Relaxed structures: Pnma NiGe(001) on F-43m BeSe(100)

3 cells of NiGe(001) on 4 of BeSe(100), with [100] along [001]; the film is strained by +0.3% and −3.0% in the plane and +1.9% along its normal. The learned potential PET-MAD placed the film on the substrate, for up to three pairs of terminations. DFT then relaxed up to 6 Å on each side of the interface, with the rest of the substrate held and the rest of the film rigid, and the same atoms of each slab alone.

The interface (28 Be, 24 Ge, 24 Ni and 28 Se atoms), relaxed in r2SCAN+rVV10:
104
Lattice="3.6455 3.6455 0 -7.291 7.291 0 0 0 43.2" pbc="T T F"
Be -1.81 5.47 7.5
Be -5.456 9.116 7.5
Se -1.821 3.479 7.575
Se 1.823 3.814 7.575
Se -5.467 7.125 7.575
Se -1.823 7.46 7.575
Be 0.001 0 8.912
Be -3.644 3.646 8.912
Be 0.001 3.641 8.914
Be -3.645 7.287 8.914
Se 0.007 1.82 10.221
Se -3.639 5.465 10.221
Se -0.006 5.467 10.217
Se -3.651 9.113 10.217
Be -1.823 1.823 11.496
Be 1.823 1.823 11.506
Be -5.468 5.469 11.496
Be -1.822 5.468 11.506
Se -1.823 3.646 12.78
Se 1.823 3.646 12.78
Se -5.468 7.291 12.78
Se -1.823 7.291 12.78
Be 0 0 14.069
Be -3.645 3.645 14.069
Be 0 3.646 14.069
Be -3.646 7.291 14.069
Se 0 1.823 15.358
Se -3.645 5.468 15.358
Se 0 5.468 15.358
Se -3.646 9.114 15.358
Be -1.823 1.823 16.647
Be 1.823 1.823 16.647
Be -5.468 5.468 16.647
Be -1.823 5.468 16.647
Se -1.823 3.646 17.936
Se 1.823 3.646 17.936
Se -5.468 7.291 17.936
Se -1.823 7.291 17.936
Be 0.003 3.657 19.231
Be 3.632 3.652 19.207
Be -3.638 7.279 19.203
Be -0.002 7.283 19.224
Se -0.028 1.827 20.502
Se -3.637 5.462 20.5
Se 0.002 5.479 20.546
Se -3.646 9.106 20.457
Be -5.476 5.486 21.744
Be -5.47 9.062 21.722
Be -1.833 5.415 21.815
Be -1.82 1.882 21.862
Se 1.803 3.559 22.944
Se -1.925 7.333 22.998
Se -5.543 7.266 23.067
Se -1.835 3.711 23.228
Be -3.74 7.635 24.189
Be 0.087 3.49 24.349
Ge 3.243 3.53 25.007
Ge 0.748 5.588 25.313
Ge -1.46 8.091 25.35
Ni -5.307 6.785 25.605
Ni -0.571 1.981 25.936
Ni -2.82 4.268 25.854
Ni -3.612 8.747 26.112
Ni 1.375 3.669 26.512
Ni -1.064 6.198 26.616
Ge -3.353 6.415 26.878
Ge -5.825 8.69 26.983
Ge -0.926 3.893 27.136
Ge -6.054 6.127 27.922
Ge -1.149 1.261 28.136
Ge -3.546 3.74 28.142
Ni -2.275 7.48 28.707
Ni -4.676 9.852 28.695
Ni 0.19 5.046 28.783
Ni -4.139 5.701 29.26
Ni -6.464 8.016 29.326
Ni -1.623 3.232 29.411
Ge 0.697 3.062 30.008
Ge -1.8 5.553 30.007
Ge -4.175 7.968 30.031
Ge 0.87 5.724 31.004
Ge -1.56 8.155 31.004
Ge -3.99 10.585 31.004
Ni -0.469 1.953 31.688
Ni -2.9 4.384 31.688
Ni -5.33 6.814 31.688
Ni 1.367 3.79 32.288
Ni -1.063 6.22 32.288
Ni -3.493 8.65 32.288
Ge -0.935 3.918 32.922
Ge -3.365 6.348 32.922
Ge -5.795 8.778 32.922
Ge -1.157 1.264 34.009
Ge -3.587 3.695 34.009
Ge -6.018 6.125 34.009
Ni 0.2 5.051 34.598
Ni -2.23 7.481 34.598
Ni -4.661 9.911 34.598
Ni -1.587 3.264 35.133
Ni -4.017 5.694 35.133
Ni -6.447 8.125 35.133
Ge 0.662 3.078 35.736
Ge -1.768 5.508 35.736
Ge -4.199 7.939 35.736

The strained slab of Pnma NiGe(001) alone (24 Ge and 24 Ni atoms), relaxed in r2SCAN+rVV10:
48
Lattice="3.6455 3.6455 0 -7.291 7.291 0 0 0 24" pbc="T T F"
Ge 3.281 3.287 6.666
Ge 0.85 5.717 6.666
Ge -1.58 8.147 6.666
Ni -0.52 1.916 7.382
Ni -2.95 4.346 7.382
Ni -5.38 6.777 7.382
Ni 1.36 3.796 7.921
Ni -1.071 6.226 7.921
Ni -3.501 8.656 7.921
Ge 1.485 1.49 8.48
Ge -0.945 3.921 8.48
Ge -3.376 6.351 8.48
Ge -1.159 1.277 9.576
Ge -3.59 3.707 9.576
Ge -6.02 6.138 9.576
Ni 2.598 2.604 10.22
Ni 0.167 5.034 10.22
Ni -2.263 7.465 10.22
Ni 0.786 0.792 10.846
Ni -1.644 3.222 10.846
Ni -4.075 5.653 10.846
Ge 0.664 3.101 11.501
Ge -1.766 5.531 11.501
Ge -4.196 7.962 11.501
Ge 3.29 3.297 12.493
Ge 0.859 5.728 12.493
Ge -1.571 8.158 12.493
Ni -0.48 1.957 13.177
Ni -2.91 4.387 13.177
Ni -5.341 6.817 13.177
Ni 1.356 3.793 13.777
Ni -1.074 6.223 13.777
Ni -3.504 8.654 13.777
Ge 1.485 1.491 14.411
Ge -0.946 3.921 14.411
Ge -3.376 6.351 14.411
Ge -1.168 1.267 15.498
Ge -3.598 3.698 15.498
Ge -6.029 6.128 15.498
Ni 2.619 2.624 16.087
Ni 0.189 5.054 16.087
Ni -2.241 7.485 16.087
Ni 0.833 0.837 16.623
Ni -1.598 3.268 16.623
Ni -4.028 5.698 16.623
Ge 0.651 3.081 17.225
Ge -1.779 5.512 17.225
Ge -4.21 7.942 17.225

The interface (28 Be, 24 Ge, 24 Ni and 28 Se atoms), relaxed in r2SCAN+rVV10:
104
Lattice="3.6455 3.6455 0 -7.291 7.291 0 0 0 43.2" pbc="T T F"
Se -1.826 3.645 6.778
Se -5.472 7.29 6.778
Be -3.177 3.644 8.326
Be -0.479 3.645 8.329
Be -6.823 7.29 8.326
Be -4.125 7.29 8.329
Se 0.001 1.821 9.483
Se -3.645 5.466 9.483
Se -0.004 5.468 9.485
Se -3.649 9.113 9.485
Be 1.821 1.847 10.784
Be 1.821 5.441 10.78
Be -1.825 5.493 10.784
Be -1.824 9.086 10.78
Se -1.822 3.642 12.052
Se 1.823 3.645 12.074
Se -5.468 7.287 12.052
Se -1.822 7.291 12.074
Be 0 0 13.342
Be -3.645 3.645 13.342
Be 0 3.646 13.342
Be -3.646 7.291 13.342
Se 0 1.823 14.631
Se -3.645 5.468 14.631
Se 0 5.468 14.631
Se -3.646 9.114 14.631
Be -1.823 1.823 15.92
Be 1.823 1.823 15.92
Be -5.468 5.468 15.92
Be -1.823 5.468 15.92
Se -1.823 3.646 17.209
Se 1.823 3.646 17.209
Se -5.468 7.291 17.209
Se -1.823 7.291 17.209
Be 0 0 18.497
Be -3.645 3.645 18.497
Be 0 3.646 18.497
Be -3.646 7.291 18.497
Se -3.637 9.111 19.741
Se -0.051 1.84 19.774
Se -3.57 5.451 19.766
Se -0.001 5.464 19.84
Be -5.404 5.439 20.948
Be 1.79 1.84 20.972
Be -1.834 1.839 21.155
Be -1.807 5.439 21.175
Se -5.455 7.266 22.14
Se 1.844 3.581 22.346
Se -1.806 7.376 22.354
Se -1.849 3.622 22.573
Be -3.726 7.594 23.438
Be -3.546 10.61 23.478
Be 0.078 3.414 23.71
Be -3.769 3.812 23.86
Se 0.391 1.446 24.699
Se -3.734 5.883 24.77
Ge -3.693 9.214 25.48
Ge 0.666 4.277 25.732
Ge -1.311 6.556 25.805
Ni 2.942 4.162 26.491
Ni -1.589 8.87 26.493
Ni 1.568 2.013 26.701
Ni 0.889 6.394 26.728
Ni -3.489 7.186 26.927
Ni -1.06 4.734 27.289
Ge -0.7 2.461 27.748
Ge -5.849 7.181 27.677
Ge -3.341 4.786 27.811
Ge 2.372 3.303 28.61
Ge -2.36 8.245 28.682
Ge 0.104 5.853 28.893
Ni -4.671 8.336 29.384
Ni -2.26 5.973 29.488
Ni 0.164 3.562 29.557
Ni -1.566 1.619 30.039
Ni -2.917 10.201 29.971
Ni -4.103 4.161 30.095
Ge 0.705 1.558 30.727
Ge -1.796 3.994 30.745
Ge -4.23 6.45 30.732
Ge 0.859 4.216 31.734
Ge -1.571 6.646 31.734
Ge -4.002 9.076 31.734
Ni 3.165 4.09 32.418
Ni 0.735 6.521 32.418
Ni -1.696 8.951 32.418
Ni 1.356 2.281 33.017
Ni -1.074 4.711 33.017
Ni -3.505 7.142 33.017
Ge -0.946 2.409 33.652
Ge -3.376 4.839 33.652
Ge -5.807 7.27 33.652
Ge 2.477 3.401 34.739
Ge 0.047 5.831 34.739
Ge -2.383 8.262 34.739
Ni 0.189 3.542 35.328
Ni -2.242 5.973 35.328
Ni -4.672 8.403 35.328
Ni -1.598 1.756 35.863
Ni -4.028 4.186 35.863
Ni -6.459 6.616 35.863
Ge 0.651 1.569 36.466
Ge -1.78 4 36.466
Ge -4.21 6.43 36.466
